Relaxed point defects in MgSnP2 (P-4m2)

Each is one defect in a periodic cell, named by the atoms that it adds and removes. Nearby atoms may have rearranged, and its site needn't be the most stable one. Unless it was free, the lattice is the bulk crystal's, which may come from another functional.

One P vacancy (Mg12P23Sn12, charge -3), relaxed in r2SCAN+rVV10:
47
Lattice="-4.0693 -8.1386 -5.9623 4.0693 -8.1386 5.9623 -8.1386 4.0693 5.9623" pbc="T T T"
Sn -5.851 -6.113 -3.293
Sn -2.266 -6.115 -3.293
Sn -2.026 -10.147 -2.924
P -6.113 -8.096 -1.556
P -6.13 -4.13 -1.566
P -2.019 -8.065 -1.537
P -2.044 -4.155 -1.548
P -1.981 -12.23 -1.434
Mg -4.068 -8.147 -0.078
Mg -4.084 -4.064 -0.078
Mg -0.027 -8.211 -0.015
Mg -8.101 -8.121 -0.016
Mg -8.104 -4.056 -0.013
Mg -0.055 -3.998 -0.015
Mg -0.025 -15.883 0.19
Mg -0.015 -12.589 0.173
P -0.026 -10.333 1.433
P 0.024 -6.103 1.445
P 0.008 -1.873 1.437
P -4.097 -10.167 1.47
P -8.119 -6.102 1.502
P -4.067 -6.109 1.451
P -8.074 -2.053 1.491
P -4.052 -2.051 1.473
Sn -2.02 -6.104 2.944
Sn -6.101 -10.181 3.029
Sn -2.046 -10.219 2.98
Sn -6.088 -6.127 3.023
Sn 2.039 -6.103 3.018
Sn -6.091 -2.038 2.993
Sn -2.017 -1.997 2.975
Sn 2.007 -10.197 3.051
P -2.029 -8.14 4.439
P -2.01 -4.067 4.443
P 2.071 -8.11 4.54
P -6.075 -4.078 4.517
P -6.112 -0.004 4.523
P -6.18 -12.173 4.574
P -6.152 -8.176 4.563
Mg -4.043 -8.164 5.987
Mg -0.013 -8.102 5.987
Mg -4.028 -4.08 5.984
Mg 0.005 -4.113 5.976
P -4.092 -6.107 7.475
P -0.059 -6.098 7.486
P -4.053 -2.022 7.454
Sn -2.056 -6.086 8.998

One P vacancy (Mg12P23Sn12, charge +1), loosely relaxed in r2SCAN+rVV10:
47
Lattice="-4.0693 -8.1386 -5.9623 4.0693 -8.1386 5.9623 -8.1386 4.0693 5.9623" pbc="T T T"
Sn -5.9 -6.095 -3.067
Sn -2.048 -10.166 -2.975
Sn -2.174 -6.115 -3.034
P -2.079 -12.229 -1.496
P -6.105 -8.087 -1.52
P -2.101 -8.128 -1.499
P -6.044 -4.099 -1.51
P -2.048 -4.095 -1.52
Mg -4.11 -8.153 0.026
Mg -8.137 -8.119 0.003
Mg -0.052 -8.148 0.004
Mg -8.07 -4.101 0.011
Mg -4.055 -4.05 0.033
Mg -0.018 -4.056 0.015
P -4.042 -10.18 1.491
P 0.019 -10.225 1.499
P -8.145 -6.115 1.507
P -4.088 -6.107 1.495
P -0.026 -6.105 1.482
P -8.209 -2.058 1.475
P -4.138 -2.03 1.514
P -0.045 -1.984 1.511
Sn -6.081 -10.174 2.965
Sn -2.021 -10.178 3.013
Sn -6.11 -6.102 3.007
Sn -2.056 -6.101 2.997
Sn -6.177 -2.044 3.018
Sn -2.095 -2.015 3.011
P -6.026 -12.194 4.481
P -6.065 -8.166 4.496
P -2.018 -8.137 4.488
P 2.016 -8.134 4.462
P -6.146 -4.078 4.514
P -2.052 -4.059 4.485
P -6.118 0.005 4.49
Mg -8.147 -8.02 5.824
Mg -4.035 -8.148 5.991
Mg 0.001 -8.143 5.985
Mg -4.081 -4.066 5.963
Mg -0.024 -4.068 5.972
P -3.997 -6.095 7.448
P 0.101 -6.097 7.432
P -4.05 -2.028 7.435
Sn -6.048 -6.12 8.931
Sn -1.945 -6.111 8.948
Sn -6.104 -2.04 8.904
Mg -4.046 -4.221 11.763

One P vacancy (Mg12P23Sn12, charge -1), loosely relaxed in r2SCAN+rVV10:
47
Lattice="-4.0693 -8.1386 -5.9623 4.0693 -8.1386 5.9623 -8.1386 4.0693 5.9623" pbc="T T T"
Mg -4.082 -7.951 -5.765
Sn -6.015 -6.121 -3.415
Sn -1.991 -10.153 -2.917
P -6.096 -8.042 -1.624
P -6.098 -4.196 -1.639
P -2.006 -8.054 -1.544
P -2.017 -4.179 -1.548
P -2.026 -12.224 -1.407
Mg -4.079 -8.118 -0.1
Mg -4.084 -4.109 -0.093
Mg -0.012 -8.166 -0.018
Mg -8.061 -8.113 -0.032
Mg -8.039 -4.092 -0.034
Mg -0.018 -4.052 -0.017
Mg -0.013 -12.358 0.154
P -4.017 -2.076 1.445
P -0.011 -10.237 1.504
P -4.106 -10.145 1.453
P -8.112 -6.114 1.513
P -4.104 -6.122 1.476
P 0.01 -6.107 1.488
P -7.969 -2.065 1.451
P 0.054 -1.971 1.499
Sn -10.247 -2.051 2.628
Sn -6.094 -10.168 3.017
Sn -2.075 -10.214 2.981
Sn -6.101 -6.119 3.037
Sn -2.053 -6.106 2.96
Sn 2.035 -6.102 3.017
Sn -6.026 -2.042 2.988
Sn -2.013 -2.011 2.977
Sn 2.004 -10.193 3.076
P -2.054 -8.15 4.443
P -6.071 -4.072 4.515
P -2.047 -4.061 4.454
P -6.082 -0.016 4.524
P -6.139 -12.151 4.592
P -6.124 -8.168 4.572
P 2.041 -8.109 4.575
Mg -4.03 -8.14 6.014
Mg -0.069 -8.122 5.995
Mg -4.047 -4.069 6.007
Mg -0.058 -4.086 5.981
P -4.132 -6.088 7.51
P -0.206 -6.092 7.455
P -4.059 -2.011 7.47
Sn -2.121 -6.081 9.037

One P vacancy (Mg12P23Sn12, charge -2, atomic moments summing to 0.4 μB), relaxed in r2SCAN+rVV10:
47
Lattice="-4.0693 -8.1386 -5.9623 4.0693 -8.1386 5.9623 -8.1386 4.0693 5.9623" pbc="T T T"
Sn -5.952 -6.118 -3.348
Sn -2.015 -10.147 -2.918
P -6.111 -8.071 -1.583
P -6.118 -4.159 -1.599
P -2.009 -8.056 -1.538
P -2.029 -4.167 -1.547
P -1.997 -12.224 -1.417
Mg -4.074 -8.132 -0.088
Mg -4.085 -4.087 -0.085
Mg -0.017 -8.194 -0.012
Mg -8.087 -8.119 -0.016
Mg -8.077 -4.078 -0.024
Mg -0.037 -4.021 -0.011
Mg -0.014 -15.951 0.199
Mg -0.004 -12.516 0.173
P -0.018 -10.306 1.457
P -4.103 -10.157 1.461
P -8.119 -6.107 1.511
P -4.087 -6.115 1.463
P 0.022 -6.106 1.469
P -8.017 -2.059 1.466
P -4.032 -2.063 1.459
P 0.034 -1.903 1.457
Sn -10.317 -2.046 2.647
Sn -2.035 -6.106 2.949
Sn -6.097 -10.172 3.025
Sn -2.058 -10.217 2.974
Sn -6.094 -6.121 3.029
Sn 2.041 -6.102 3.026
Sn -6.057 -2.038 2.988
Sn -2.009 -2.001 2.973
Sn 1.997 -10.196 3.063
P -2.04 -8.147 4.438
P -2.031 -4.064 4.446
P -6.073 -4.073 4.515
P -6.099 -0.012 4.524
P -6.161 -12.166 4.577
P -6.135 -8.167 4.564
P 2.061 -8.112 4.558
Mg -4.034 -8.148 5.997
Mg -0.039 -8.113 5.986
Mg -4.037 -4.076 5.997
Mg -0.026 -4.097 5.972
P -4.116 -6.098 7.497
P -0.141 -6.094 7.464
P -4.056 -2.019 7.465
Sn -2.091 -6.086 9.016

One Mg vacancy (Mg11P24Sn12, charge -2), relaxed in r2SCAN+rVV10:
47
Lattice="-4.0693 -8.1386 -5.9623 4.0693 -8.1386 5.9623 -8.1386 4.0693 5.9623" pbc="T T T"
Sn -2.106 -10.18 -3.032
Sn -6.043 -6.109 -3.041
Sn -2.1 -6.096 -3.03
P -2.016 -12.202 -1.488
P -6.115 -8.139 -1.5
P -2.036 -8.139 -1.503
P -6.143 -4.08 -1.49
P -2.047 -4.072 -1.483
Mg -8.249 -4.076 -0.063
Mg -4.05 -12.218 -0.002
Mg -4.075 -8.148 -0.019
Mg -0.017 -8.142 -0.006
Mg -4.094 -4.062 -0.007
Mg -0.016 -3.98 0.049
Mg 0.007 -12.302 0.053
P 0.001 -14.453 1.381
P -0.005 -1.828 1.375
P -4.083 -10.175 1.491
P 0.015 -10.193 1.48
P -8.153 -6.1 1.47
P -4.08 -6.111 1.484
P 0.009 -6.089 1.476
P -8.148 -2.05 1.468
P -4.07 -2.027 1.479
Sn -1.97 -2.028 2.926
Sn -6.112 -10.247 3.041
Sn -2.028 -10.181 2.973
Sn 2.044 -10.112 3.044
Sn 2.04 -6.163 3.041
Sn -6.128 -6.114 2.984
Sn -2.025 -6.102 2.978
Sn -6.114 -2.024 2.975
P -6.097 -8.149 4.485
P -1.992 -8.14 4.482
P -6.099 -4.068 4.483
P -2.028 -4.061 4.47
P -6.125 0.006 4.482
P -6.334 -12.215 4.583
P 2.257 -8.135 4.58
Mg 0.114 -8.135 5.918
Mg -4.048 -8.135 5.968
Mg -4.058 -4.069 5.981
Mg -4.074 -0.007 5.955
P -0.002 -6.112 7.445
P -4.063 -6.111 7.458
P -4.069 -2.026 7.457
Sn -2.025 -6.04 8.993

One Mg vacancy (Mg11P24Sn12, charge -1, atomic moments summing to 0.5 μB), relaxed in r2SCAN+rVV10:
47
Lattice="-4.0693 -8.1386 -5.9623 4.0693 -8.1386 5.9623 -8.1386 4.0693 5.9623" pbc="T T T"
Sn -2.051 -10.14 -2.976
Sn -6.096 -6.14 -3.001
Sn -2.043 -6.129 -2.985
P -2.03 -12.21 -1.498
P -6.132 -4.086 -1.504
P -2.07 -4.064 -1.5
P -6.14 -8.132 -1.446
P -2.022 -8.132 -1.438
Mg -8.246 -4.082 -0.079
Mg -4.051 -12.217 -0.001
Mg -4.086 -8.146 0.014
Mg -4.101 -4.066 0.002
Mg -0.022 -3.892 -0.019
P 0.005 -14.596 1.438
P 0.012 -10.264 1.45
P -0.005 -1.692 1.444
P -4.084 -10.186 1.488
P -8.152 -6.084 1.482
P -4.088 -6.104 1.492
P 0.008 -6.014 1.452
P -8.142 -2.059 1.464
P -4.078 -2.018 1.474
Sn -6.109 -10.249 3.029
Sn -2.028 -10.188 2.956
Sn 2.044 -10.12 3.003
Sn 2.039 -6.158 3.012
Sn -6.126 -6.119 2.998
Sn -2.025 -6.098 2.964
Sn -6.118 -2.024 2.98
Sn -2.031 -1.991 2.975
P -6.08 -8.167 4.486
P -1.985 -8.144 4.459
P 2.239 -8.141 4.541
P -6.094 -4.066 4.483
P -2.014 -4.054 4.454
P -6.123 0.02 4.473
P -6.325 -12.221 4.563
Mg 0.11 -8.138 5.896
Mg -8.125 -8.319 5.952
Mg -4.029 -8.141 5.962
Mg -8.12 -4.069 5.985
Mg -4.049 -4.061 5.966
Mg -4.11 -0.002 5.988
P -4.058 -6.109 7.434
P -0.001 -6.121 7.431
P -4.066 -2.032 7.454
Sn -2.029 -6.042 8.971

One Sn vacancy (Mg12P24Sn11, charge -4), loosely relaxed in r2SCAN+rVV10:
47
Lattice="-4.0693 -8.1386 -5.9623 4.0693 -8.1386 5.9623 -8.1386 4.0693 5.9623" pbc="T T T"
Mg -4.115 -8.038 -5.856
Sn -6.003 -6.097 -3.077
Sn -2.03 -10.085 -2.881
P -2.034 -8.024 -1.617
P -2.061 -4.191 -1.622
P -2.014 -12.224 -1.496
P -6.108 -8.131 -1.493
P -6.143 -4.083 -1.485
Mg -3.968 -8.155 -0.1
Mg -0.102 -8.179 -0.097
Mg -3.989 -4.024 -0.098
Mg -0.126 -4.036 -0.101
Mg -4.045 -12.22 0.003
Mg -8.139 -8.126 -0.015
Mg -0.03 -12.299 0.097
Mg -8.115 -3.971 0.097
P -4.07 -6.097 1.444
P 0.005 -6.107 1.421
P -4.089 -10.155 1.484
P 0.008 -10.15 1.482
P -8.138 -6.114 1.49
P 0.04 -2.06 1.47
P -4.062 -2.041 1.488
P 0.134 -14.235 1.615
P -8.274 -2.029 1.61
Sn -2.024 -6.108 2.939
Sn -6.202 -2.03 2.876
Sn -2.004 -2.013 2.948
Sn -6.103 -10.172 3.029
Sn -2.023 -10.193 2.979
Sn -6.098 -6.095 2.982
Sn 2.017 -6.104 2.972
Sn 2.014 -10.259 3.093
P -6.123 -12.203 4.537
P -6.099 -8.124 4.518
P -2.054 -8.129 4.472
P 2.036 -8.115 4.474
P -6.089 -4.054 4.476
P -2.015 -4.071 4.46
P -6.115 -0.015 4.486
Mg 0 -8.129 5.97
Mg -4.061 -4.08 5.957
Mg -4.048 -8.222 6.069
P -4.057 -2.032 7.444
P -4.097 -6.085 7.463
P -0.036 -6.097 7.475
Sn -2.068 -6.1 8.976

One Sn vacancy (Mg12P24Sn11, charge -3, atomic moments summing to 0.5 μB), relaxed in r2SCAN+rVV10:
47
Lattice="-4.0693 -8.1386 -5.9623 4.0693 -8.1386 5.9623 -8.1386 4.0693 5.9623" pbc="T T T"
Sn -6.006 -6.094 -3.099
Sn -2.029 -10.101 -2.953
P -2.002 -12.202 -1.5
P -6.125 -8.123 -1.516
P -2.035 -8.12 -1.509
P -6.168 -4.089 -1.5
P -2.067 -4.134 -1.545
Mg -4.05 -8.142 -0.071
Mg -4.057 -4.044 -0.081
Mg -0.072 -4.042 -0.086
Mg -4.042 -12.215 -0.005
Mg -0.039 -16.136 0.099
Mg -0.013 -12.336 0.093
Mg -8.129 -3.942 0.096
P 0.013 -6.095 1.432
P 0.028 -2.03 1.444
P -4.087 -10.16 1.48
P 0 -10.172 1.451
P -8.124 -6.097 1.473
P -4.075 -6.097 1.454
P -4.06 -2.046 1.475
P 0.192 -14.235 1.682
P -8.319 -2.035 1.662
Sn -2.023 -6.114 2.947
Sn -6.206 -2.016 2.86
Sn -2.008 -2.016 2.941
Sn 2.013 -10.255 3.037
Sn -6.104 -10.178 3.022
Sn -2.019 -10.192 2.975
Sn -6.098 -6.096 2.995
Sn 2.023 -6.104 2.98
P -6.125 -12.201 4.535
P -6.098 -8.133 4.517
P -2.059 -8.137 4.474
P 2.041 -8.133 4.466
P -2.01 -4.068 4.454
P -6.068 -4.037 4.459
P -6.106 -0.01 4.473
Mg -8.158 -4.083 5.888
Mg -4.071 0.014 5.944
Mg 0 -8.135 5.962
Mg -4.051 -4.078 5.954
Mg -4.056 -8.254 6.073
P -4.096 -6.1 7.443
P -4.063 -2.028 7.439
P -0.039 -6.097 7.457
Sn -2.067 -6.094 8.967

One interstitial P atom (Mg12P25Sn12, charge +1), loosely relaxed in r2SCAN+rVV10:
49
Lattice="-4.0693 -8.1386 -5.9623 4.0693 -8.1386 5.9623 -8.1386 4.0693 5.9623" pbc="T T T"
Sn -6.071 -6.144 -3.065
Sn -2.103 -6.025 -2.76
Sn -2.117 -10.221 -2.738
P -5.991 -4.076 -1.605
P -6.139 -8.086 -1.459
P -2.045 -12.315 -1.363
P -2.048 -8.11 -1.349
P -2.104 -3.953 -1.341
Mg -8.307 -4.076 -0.98
Mg -8.22 -7.939 -0.073
Mg -4.119 -8.081 0.042
Mg -0.02 -8.094 0.095
Mg -12.031 -4.091 0.061
Mg -4.143 -4.039 0.122
Mg -0.041 -4.023 0.094
P -9.063 -4.09 1.306
P -4.054 -10.17 1.405
P 0.086 -14.247 1.508
P 0.048 -10.174 1.458
P -4.091 -6.085 1.563
P -0.027 -6.072 1.551
P -4.094 -2.005 1.564
P 0.012 -2.012 1.599
P -8.158 -6.036 1.728
P -8.149 -2.141 1.698
Sn -6.201 -10.107 2.719
Sn -2.002 -10.148 2.896
Sn 2.038 -10.169 3.014
Sn 2.022 -6.12 3.023
Sn -6.028 -6.09 3.15
Sn -2.047 -6.098 3.051
Sn -2.056 -2.027 3.053
Sn -6.028 -2.037 3.154
P -6.431 -12.226 4.003
P -6.142 -8.256 4.429
P -2.026 -8.19 4.485
P 2.134 -8.153 4.512
P -2.077 -4.064 4.543
P -6.205 0.103 4.475
P -6.111 -4.062 4.616
Mg -4.106 -8.367 5.87
Mg 0.049 -8.202 5.91
Mg -8.111 -8.163 5.993
Mg -0.036 -4.108 5.978
Mg -4.079 -4.088 6.055
P -4.199 -6.297 7.299
P -4.221 -1.886 7.297
P 0.018 -6.168 7.373
Sn -2.119 -6.215 8.698

One interstitial P atom (Mg12P25Sn12, charge -1), loosely relaxed in r2SCAN+rVV10:
49
Lattice="-4.0693 -8.1386 -5.9623 4.0693 -8.1386 5.9623 -8.1386 4.0693 5.9623" pbc="T T T"
Sn -6.354 -6.125 -2.846
P -1.947 -12.189 -1.564
P -1.928 -8.188 -1.458
P -6.054 -8.184 -1.412
P -6.167 -4.059 -1.392
P -1.994 -4.04 -1.436
Mg -3.89 -12.309 0.045
Mg -8.111 -8.152 0.026
Mg -3.975 -8.163 0.005
Mg -4.051 -4.082 -0.007
Mg -8.264 -3.988 0.034
P -1.042 -14.211 1.024
P -8.064 -6.068 1.413
P -3.95 -6.112 1.449
P -4.05 -10.223 1.461
P -0.06 -10.24 1.476
P 0.046 -6.137 1.47
P -3.884 -2.063 1.507
P 0.084 -1.991 1.47
P -7.835 -2.05 1.568
Sn -6.106 -10.216 2.948
Sn 1.973 -10.22 2.939
Sn -10.078 -6.095 2.925
Sn -6.012 -6.103 2.895
Sn -2.056 -10.208 3.008
Sn -1.96 -6.144 3.009
Sn -5.864 -2.055 3.043
Sn -1.888 -2.062 3.023
Sn -9.826 -2.033 3.114
P -6.169 -12.269 4.424
P 2.036 -8.204 4.42
P -6.07 -8.125 4.37
P -2.022 -8.177 4.517
P -5.993 -4.127 4.478
P -1.891 -4.112 4.515
P -6.073 -0.016 4.517
Mg -8.072 -8.116 5.899
Mg 4.039 -8.138 5.943
Mg -4.121 -8.249 5.968
Mg 0.064 -8.161 5.984
Mg -8.038 -4.127 5.977
Mg -3.967 -4.145 5.951
Mg -8.1 0.009 6.006
P -6.963 -10.153 6.969
P -4.169 -6.191 7.392
P -4.058 -2.088 7.397
P -0.183 -6.172 7.484
Sn -2.183 -6.168 8.923
Sn -6.061 -2.068 8.937

One interstitial P atom (Mg12P25Sn12, charge -3), relaxed in r2SCAN+rVV10:
49
Lattice="-4.0693 -8.1386 -5.9623 4.0693 -8.1386 5.9623 -8.1386 4.0693 5.9623" pbc="T T T"
Sn -6.418 -6.124 -2.72
P -2.001 -8.106 -1.576
P -2.068 -4.081 -1.577
P -1.938 -12.245 -1.461
P -6.148 -8.237 -1.32
P -6.287 -3.995 -1.309
Mg -4.073 -4.019 -0.06
Mg -3.995 -8.171 -0.023
Mg -0.046 -4.066 -0.034
Mg -3.97 -12.294 0.064
Mg -8.163 -8.137 0.133
Mg -8.395 -3.804 0.068
P -0.053 -10.226 1.433
P -3.955 -6.069 1.373
P -8.129 -5.965 1.368
P -4.093 -10.21 1.487
P 0.014 -6.133 1.462
P 0.119 -2 1.46
P -3.881 -2.08 1.565
P -7.728 -2.029 1.745
P -0.455 -14.238 1.752
Sn -10.174 -2.019 2.723
Sn -6.051 -6.006 2.803
Sn 1.988 -10.175 2.941
Sn -2.06 -10.233 2.99
Sn -2.01 -6.154 2.987
Sn -10.066 -6.122 2.981
Sn 2.031 -6.146 3.006
Sn -1.862 -2.035 3.019
Sn -6.142 -10.217 3.059
Sn -5.813 -2.062 3.199
P -6.205 -12.423 4.33
P -6.111 -7.987 4.281
P -2.074 -8.195 4.504
P 2.059 -8.171 4.508
P -5.969 -4.167 4.544
P -1.918 -4.115 4.495
P -6.063 0.016 4.583
Mg -8.11 -4.104 5.89
Mg -8.059 -12.008 6.043
Mg -4.213 -8.418 5.951
Mg -8.005 -8.341 6.025
Mg 0.007 -8.221 5.992
Mg -3.958 -4.162 5.999
P -6.149 -10.143 6.139
P -4.211 -6.28 7.312
P -0.121 -6.211 7.47
P -4.098 -2.101 7.455
Sn -2.213 -6.281 8.826

One interstitial P atom (Mg12P25Sn12, charge +2, atomic moments summing to 0.5 μB), loosely relaxed in r2SCAN+rVV10:
49
Lattice="-4.0693 -8.1386 -5.9623 4.0693 -8.1386 5.9623 -8.1386 4.0693 5.9623" pbc="T T T"
P -3.829 -8.128 -3.243
Sn -6.314 -5.996 -2.931
P -6.041 -8.147 -1.574
P -2.107 -8.133 -1.607
P -2.014 -12.372 -1.431
P -6.166 -4.007 -1.44
P -2.04 -3.886 -1.392
Mg -8.09 -8.167 -0.023
Mg -0.022 -8.147 0.03
Mg -4.122 -4.078 0.01
Mg -4.086 -8.142 0.074
Mg -8.192 -4.06 0.061
P -0.012 -6.052 1.445
P -4.073 -10.189 1.464
P -0.05 -10.233 1.458
P -8.031 -6.145 1.459
P -4.049 -6.101 1.479
P -8.101 -1.999 1.49
P -4.138 -2.042 1.472
P 0.05 -1.907 1.633
P 0.004 -14.349 1.651
Sn 2.001 -10.114 2.943
Sn -6.101 -10.184 2.953
Sn -2.068 -10.159 2.984
Sn -6.039 -6.12 3.01
Sn -2.026 -6.136 2.97
Sn -2.198 -2.149 3.025
Sn -6.107 -2.028 3.027
Sn -9.925 -6.319 3.052
Sn -9.976 -1.805 3.094
P -6.081 -12.21 4.445
P -6.076 -8.174 4.472
P -2.023 -8.142 4.464
P 1.975 -8.127 4.452
P -6.149 -4.08 4.49
P -2.07 -4.145 4.496
P -6.077 0.031 4.489
Mg -8.084 -8.191 5.938
Mg -4.044 -8.128 5.944
Mg -0.027 -4.062 5.942
Mg -8.086 0.057 5.945
Mg -0.022 -8.136 5.979
Mg -4.108 -4.095 5.964
P -4.118 -6.114 7.431
P -0.096 -6.086 7.415
P -4.054 -2.052 7.407
Sn -2.098 -6.102 8.927
Sn -6.086 -2.088 8.882
Mg -4.076 -4.058 11.726

One interstitial P atom (Mg12P25Sn12, charge -2, atomic moments summing to 0.5 μB), loosely relaxed in r2SCAN+rVV10:
49
Lattice="-4.0693 -8.1386 -5.9623 4.0693 -8.1386 5.9623 -8.1386 4.0693 5.9623" pbc="T T T"
Mg -4.03 -8.014 -5.85
Sn -6.416 -6.134 -2.809
P -1.931 -12.244 -1.451
P -1.999 -8.139 -1.531
P -2.062 -4.066 -1.528
P -6.14 -8.214 -1.376
P -6.272 -4.03 -1.36
Mg -4.095 -4.042 -0.056
Mg -3.982 -12.279 0.032
Mg -4.019 -8.162 -0.025
Mg -8.355 -3.907 0.086
P -3.961 -6.082 1.388
P -8.11 -6.04 1.398
P -4.092 -10.206 1.461
P -0.056 -10.197 1.458
P 0.034 -6.131 1.472
P -3.86 -2.07 1.513
P 0.13 -2.028 1.475
P -0.371 -14.226 1.722
P -7.815 -2.054 1.715
Sn -6.033 -6.072 2.842
Sn -10.172 -2.027 2.869
Sn -6.142 -10.211 2.982
Sn -2.077 -10.222 2.99
Sn 1.977 -10.173 2.961
Sn -10.059 -6.134 2.991
Sn -2 -6.149 2.978
Sn 2.051 -6.137 3.008
Sn -1.867 -2.047 3.009
Sn -5.811 -2.048 3.096
P -6.104 -8.077 4.348
P -6.203 -12.324 4.383
P -2.073 -8.186 4.498
P 2.059 -8.163 4.506
P -5.997 -4.14 4.484
P -1.938 -4.114 4.485
P -6.079 0.011 4.517
Mg -8.089 -4.088 5.905
Mg -8.154 -0.009 5.937
Mg -4.167 -8.344 5.987
Mg 0.004 -8.201 5.968
Mg -3.996 -4.152 5.959
Mg -4.104 -0.015 6.032
Mg -8.02 -8.269 6.052
P -6.152 -10.162 6.312
P -4.218 -6.23 7.341
P -0.152 -6.185 7.439
P -4.102 -2.098 7.423
Sn -2.211 -6.201 8.849

One interstitial Sn atom (Mg12P24Sn13, charge +4), relaxed in r2SCAN+rVV10:
49
Lattice="-4.0693 -8.1386 -5.9623 4.0693 -8.1386 5.9623 -8.1386 4.0693 5.9623" pbc="T T T"
Sn -4.042 -8.142 -2.958
Sn -6.39 -5.864 -3.015
P -6.151 -8.15 -1.66
P -1.963 -8.136 -1.598
P -2.036 -12.31 -1.417
P -6.143 -3.997 -1.434
P -1.96 -3.961 -1.384
Mg -8.175 -4.05 0.029
Mg -4.071 -4.131 -0.049
Mg -8.119 -8.208 0.105
Mg -4.094 -8.14 0.189
Mg 0.025 -8.144 0.208
P -7.99 -6.118 1.422
P -4.168 -2.077 1.378
P -8.052 -1.978 1.414
P -0.022 -10.269 1.515
P -4.078 -10.217 1.484
P -4.043 -6.068 1.496
P 0.016 -6.005 1.494
P 0.002 -14.216 1.635
P 0.038 -2.058 1.612
Sn -2.279 -2.292 2.935
Sn -6.1 -10.185 2.98
Sn -2.061 -10.145 2.987
Sn 2.022 -10.141 2.985
Sn -9.882 -6.344 2.992
Sn -6.036 -6.113 3.022
Sn -2.016 -6.128 2.977
Sn -6.097 -2.046 2.995
Sn -9.91 -1.778 3.001
P -5.93 0.023 4.418
P -6.067 -12.213 4.469
P -6.069 -8.161 4.466
P -2.023 -8.131 4.451
P 1.979 -8.14 4.488
P -2.156 -4.152 4.53
P -6.249 -4.067 4.479
Mg -8.084 -8.12 5.881
Mg -4.039 -8.078 5.915
Mg -0.032 -8.14 5.949
Mg -0.072 -4.013 5.899
Mg -7.959 -0.021 5.852
Mg -4.217 -4.095 5.981
P -0.13 -6.064 7.33
P -4.123 -6.113 7.449
P -4.062 -2.09 7.463
Sn -2.093 -6.072 8.909
Sn -6.088 -2.079 8.94
Mg -4.07 -4.057 11.741

One interstitial Sn atom (Mg12P24Sn13, charge +2), relaxed in r2SCAN+rVV10:
49
Lattice="-4.0693 -8.1386 -5.9623 4.0693 -8.1386 5.9623 -8.1386 4.0693 5.9623" pbc="T T T"
Sn -6.088 -6.126 -3.009
Sn -2.006 -10.479 -2.725
Sn -1.98 -5.751 -2.748
P -2.019 -8.103 -1.596
P -5.913 -4.046 -1.615
P -6.089 -8.109 -1.474
P -2.001 -3.736 -1.368
P -2.073 -12.497 -1.341
Mg -7.874 -4.09 -0.19
Mg -8.123 -8.141 -0.009
Mg -4.031 -8.127 -0.042
Mg -4.049 -4.014 0.059
P -0.038 -10.153 1.36
P -4.065 -6.095 1.433
P -0.063 -6.059 1.398
P 0.097 -14.243 1.513
P -4.083 -10.156 1.46
P -8.178 -6.112 1.521
Sn -10.183 -4.055 1.46
P -8.152 -2.045 1.501
P -4.068 -1.972 1.48
P 0.062 -1.967 1.546
Sn -2.024 -10.122 2.91
Sn -6.103 -10.125 2.974
Sn -6.066 -6.081 2.968
Sn -2.053 -6.082 2.958
Sn -6.065 -2.034 3
Sn -2.059 -2 3.003
P 1.836 -8.121 4.348
P -2.08 -8.123 4.435
P -2.027 -4.051 4.444
P -6.089 -12.203 4.505
P -6.117 -8.107 4.46
P -6.074 -4.067 4.47
P -6.089 -0.013 4.495
Mg 3.827 -8.121 5.718
Mg -4.087 -8.145 5.93
Mg -4.036 -4.07 5.939
Mg -8.141 -4.026 5.879
Mg -8.102 -8.171 5.951
Mg -0.1 -8.098 5.956
Mg -0.084 -4.072 6.009
Mg -8.068 0.091 5.989
P -4.042 -6.108 7.419
P -4.058 -2.04 7.43
P -0.01 -6.09 7.462
Sn -6.141 -6.021 8.805
Sn -6.157 -2.073 8.82
Sn -2.037 -6.144 8.96

One interstitial Sn atom (Mg12P24Sn13, charge +3, atomic moments summing to 0.5 μB), relaxed in r2SCAN+rVV10:
49
Lattice="-4.0693 -8.1386 -5.9623 4.0693 -8.1386 5.9623 -8.1386 4.0693 5.9623" pbc="T T T"
Sn -4.044 -8.142 -2.959
Sn -6.385 -5.893 -3.027
P -6.173 -8.153 -1.63
P -1.961 -8.129 -1.553
P -6.161 -4.004 -1.452
P -2.01 -12.318 -1.426
P -1.995 -3.939 -1.386
Mg -8.174 -4.058 0.039
Mg -4.1 -4.123 -0.048
Mg 0.049 -8.147 0.143
Mg -4.089 -8.14 0.167
P -7.973 -6.128 1.436
P -4.187 -2.071 1.386
P -8.063 -1.988 1.439
P -4.082 -10.212 1.483
P -0.031 -10.236 1.5
P -4.029 -6.072 1.492
P 0.025 -6.044 1.479
P -0.02 -14.201 1.595
P 0.052 -2.072 1.578
Sn -2.261 -2.27 2.916
Sn -6.098 -10.185 2.986
Sn -2.063 -10.147 2.984
Sn 2.004 -10.13 2.984
Sn -9.888 -6.325 2.997
Sn -6.016 -6.112 3.023
Sn -2 -6.132 2.97
Sn -6.104 -2.043 3.003
Sn -9.947 -1.783 3.015
P -5.993 0.021 4.443
P -6.075 -12.214 4.473
P -6.061 -8.16 4.475
P -2.023 -8.133 4.452
P 1.985 -8.131 4.485
P -6.173 -4.069 4.485
P -2.109 -4.147 4.505
Mg -8.077 -8.116 5.906
Mg -4.032 -8.095 5.931
Mg -0.042 -4.018 5.897
Mg -8.017 -0.022 5.886
Mg -0.03 -8.137 5.951
Mg -4.148 -4.097 5.977
Mg -4.067 -0.059 6.042
P -0.156 -6.064 7.34
P -4.134 -6.114 7.452
P -4.053 -2.082 7.456
Sn -2.111 -6.081 8.922
Sn -6.083 -2.077 8.932
Mg -4.073 -4.062 11.765
